Relaxed structures from a DFT study of a free-standing (001) film of 6 cation layers cut from anatase (I41/amd) TiO2; 2×2 cell, with 1 × (O replaced by 2 F) on each face per 57 Å² cell

They can include metastable forms, forms that only their symmetry keeps from distorting, and reference structures, such as a clean host or a free molecule. Many lattices were held, and may come from another functional. Learned potentials proposed many of the starting structures, and made any amorphous part.

A film (4 F, 46 O and 24 Ti atoms), relaxed in r2SCAN+rVV10:
74
Lattice="7.5494 0 0 0 7.5494 0 0 0 29.8" pbc="T T F"
F 3.759 7.522 7.008
O 7.538 2.061 8.482
O 7.537 5.761 8.465
O 3.762 2.084 8.571
F 3.763 5.587 8.603
Ti 3.762 0.282 8.747
Ti 7.538 3.713 9.021
Ti 7.537 7.441 8.971
Ti 3.763 3.788 9.173
O 1.908 0.094 9.284
O 5.617 0.094 9.285
O 1.878 3.9 9.419
O 5.648 3.898 9.418
O 3.762 0.018 10.892
O 7.537 7.455 10.853
O 3.763 3.714 11.025
O 7.538 3.714 10.967
Ti 1.923 0.011 11.259
Ti 5.601 0.011 11.259
Ti 1.842 3.789 11.385
Ti 5.684 3.788 11.384
O 1.852 1.874 11.725
O 5.674 1.874 11.726
O 1.893 5.67 11.732
O 5.633 5.67 11.73
O 1.89 0.001 13.293
O 5.639 0.001 13.296
O 1.854 3.777 13.327
O 5.675 3.777 13.324
Ti 1.875 1.864 13.706
Ti 5.654 1.866 13.707
Ti 1.878 5.688 13.714
Ti 5.652 5.687 13.712
O 3.764 1.905 14.102
O 7.539 1.876 14.109
O 3.764 5.649 14.112
O 7.54 5.676 14.11
O 1.878 1.874 15.688
O 5.651 1.901 15.69
O 1.877 5.679 15.698
O 5.652 5.651 15.691
Ti 3.764 1.913 16.086
Ti 7.54 1.912 16.089
Ti 3.767 5.638 16.095
Ti 7.537 5.64 16.094
O 3.787 0.002 16.473
O 7.517 0.002 16.476
O 0.003 3.776 16.504
O 3.751 3.775 16.507
O 0.007 1.895 18.07
O 3.747 1.895 18.068
O 3.788 5.649 18.075
O 7.515 5.649 18.075
Ti 3.798 0.014 18.415
Ti 7.505 0.013 18.417
Ti 0.037 3.785 18.541
Ti 3.715 3.785 18.541
O 1.877 7.489 18.776
O 5.651 7.489 18.833
O 5.651 3.681 18.947
O 1.876 3.792 18.908
O 3.762 0.125 20.382
O 7.541 0.123 20.383
O 0.022 3.869 20.516
O 3.731 3.868 20.516
Ti 1.877 0.013 20.628
Ti 5.651 3.666 20.829
Ti 5.651 7.487 20.779
Ti 1.877 4.056 21.053
F 1.875 1.812 21.197
O 1.877 5.858 21.229
O 5.652 1.986 21.335
O 5.651 5.836 21.318
F 1.877 3.747 22.792

A film (4 F, 46 O and 24 Ti atoms), relaxed in r2SCAN+rVV10:
74
Lattice="7.5494 0 0 0 7.5494 0 0 0 29.8" pbc="T T F"
F 3.774 7.521 7.008
O 7.548 2.065 8.48
O 0 5.762 8.463
O 3.775 2.085 8.57
F 3.773 5.588 8.604
Ti 3.774 0.283 8.747
Ti -0.001 3.716 9.02
Ti 7.549 7.443 8.969
Ti 3.774 3.789 9.171
O 1.919 0.097 9.281
O 5.629 0.096 9.282
O 1.889 3.9 9.417
O 5.659 3.901 9.417
O 3.774 0.021 10.889
O -0.001 7.457 10.851
O 3.774 3.715 11.023
O 7.549 3.717 10.966
Ti 1.935 0.013 11.257
Ti 5.613 0.013 11.258
Ti 1.853 3.79 11.382
Ti 5.696 3.791 11.381
O 1.862 1.878 11.723
O 5.687 1.878 11.722
O 1.905 5.671 11.726
O 5.643 5.671 11.729
O 1.898 0.004 13.285
O 5.649 0.004 13.289
O 1.865 3.779 13.328
O 5.683 3.779 13.326
Ti 1.885 1.867 13.704
Ti 5.663 1.868 13.702
Ti 1.887 5.69 13.708
Ti 5.661 5.689 13.711
O 0 1.863 14.108
O 3.774 1.89 14.1
O 3.775 5.668 14.108
O 7.548 5.694 14.105
O 1.887 1.865 15.689
O 5.661 1.892 15.684
O 1.887 5.695 15.685
O 5.662 5.67 15.696
Ti 3.775 1.871 16.083
Ti 7.547 1.869 16.086
Ti 0.002 5.693 16.09
Ti 3.771 5.692 16.091
O 3.785 0.007 16.503
O 7.538 0.007 16.507
O 0.022 3.779 16.465
O 3.751 3.779 16.468
O 3.806 1.882 18.069
O 7.518 1.882 18.072
O 0.041 5.672 18.067
O 3.735 5.673 18.068
Ti 0.036 3.794 18.41
Ti 3.74 3.794 18.411
Ti 3.825 0.025 18.535
Ti 7.5 0.024 18.536
O 1.888 3.676 18.829
O 5.662 3.833 18.77
O 1.888 7.504 18.941
O 5.662 7.49 18.889
O 3.776 3.821 20.382
O 7.549 3.822 20.381
O 3.815 0.078 20.508
O 7.51 0.077 20.509
Ti 5.662 3.88 20.623
Ti 1.888 3.661 20.774
Ti 1.888 7.425 20.821
Ti 5.663 7.383 21.052
F 5.663 2.107 21.222
O 5.662 5.592 21.225
O 1.888 2.011 21.322
O 1.888 5.733 21.301
F 5.666 0.143 22.792

A film (4 F, 46 O and 24 Ti atoms), relaxed in r2SCAN+rVV10:
74
Lattice="7.5494 0 0 0 7.5494 0 0 0 29.8" pbc="T T F"
F 7.542 0.141 7.001
O 3.774 2.01 8.474
O 3.773 5.731 8.495
F 7.548 2.105 8.572
O 0 5.59 8.569
Ti 7.548 7.381 8.742
Ti 3.774 3.66 9.022
Ti 3.773 7.423 8.974
Ti 7.548 3.878 9.171
O 1.846 0.076 9.285
O 5.701 0.075 9.287
O 1.885 3.819 9.414
O 5.662 3.821 9.414
O 3.773 7.504 10.854
O 7.548 7.489 10.906
O 3.774 3.676 10.967
O 7.548 3.832 11.025
Ti 1.836 0.023 11.259
Ti 5.711 0.023 11.261
Ti 1.921 3.794 11.385
Ti 5.626 3.795 11.385
O 1.855 1.882 11.726
O 5.692 1.881 11.725
O 1.927 5.671 11.727
O 5.62 5.672 11.731
O 1.878 0.006 13.289
O 5.674 0.006 13.293
O 1.911 3.779 13.33
O 5.641 3.779 13.328
Ti 1.887 1.868 13.711
Ti 5.664 1.869 13.709
Ti 1.891 5.692 13.707
Ti 5.66 5.691 13.71
O 0.001 1.891 14.111
O 3.775 1.865 14.106
O 0 5.669 14.103
O 3.776 5.694 14.114
O 1.889 1.865 15.694
O 5.663 1.891 15.689
O 1.888 5.695 15.686
O 5.663 5.67 15.697
Ti 0 1.869 16.091
Ti 3.777 1.868 16.089
Ti 0.004 5.691 16.09
Ti 3.773 5.693 16.093
O 3.786 0.007 16.511
O 7.54 0.007 16.507
O 0.023 3.779 16.472
O 3.753 3.779 16.47
O 3.809 1.882 18.075
O 7.521 1.882 18.075
O 0.043 5.672 18.069
O 3.737 5.672 18.073
Ti 0.038 3.795 18.415
Ti 3.742 3.795 18.415
Ti 3.828 0.024 18.541
Ti 7.502 0.023 18.539
O 1.89 3.676 18.833
O 5.665 3.833 18.775
O 1.89 7.504 18.946
O 5.665 7.489 18.894
O 0.001 3.821 20.386
O 3.779 3.819 20.386
O 3.818 0.077 20.515
O 7.512 0.075 20.513
Ti 5.665 3.879 20.629
Ti 1.89 3.66 20.778
Ti 1.89 7.423 20.826
Ti 5.665 7.382 21.058
F 5.665 2.105 21.228
O 5.664 5.591 21.231
O 1.89 2.01 21.326
O 1.891 5.732 21.305
F 5.672 0.142 22.799
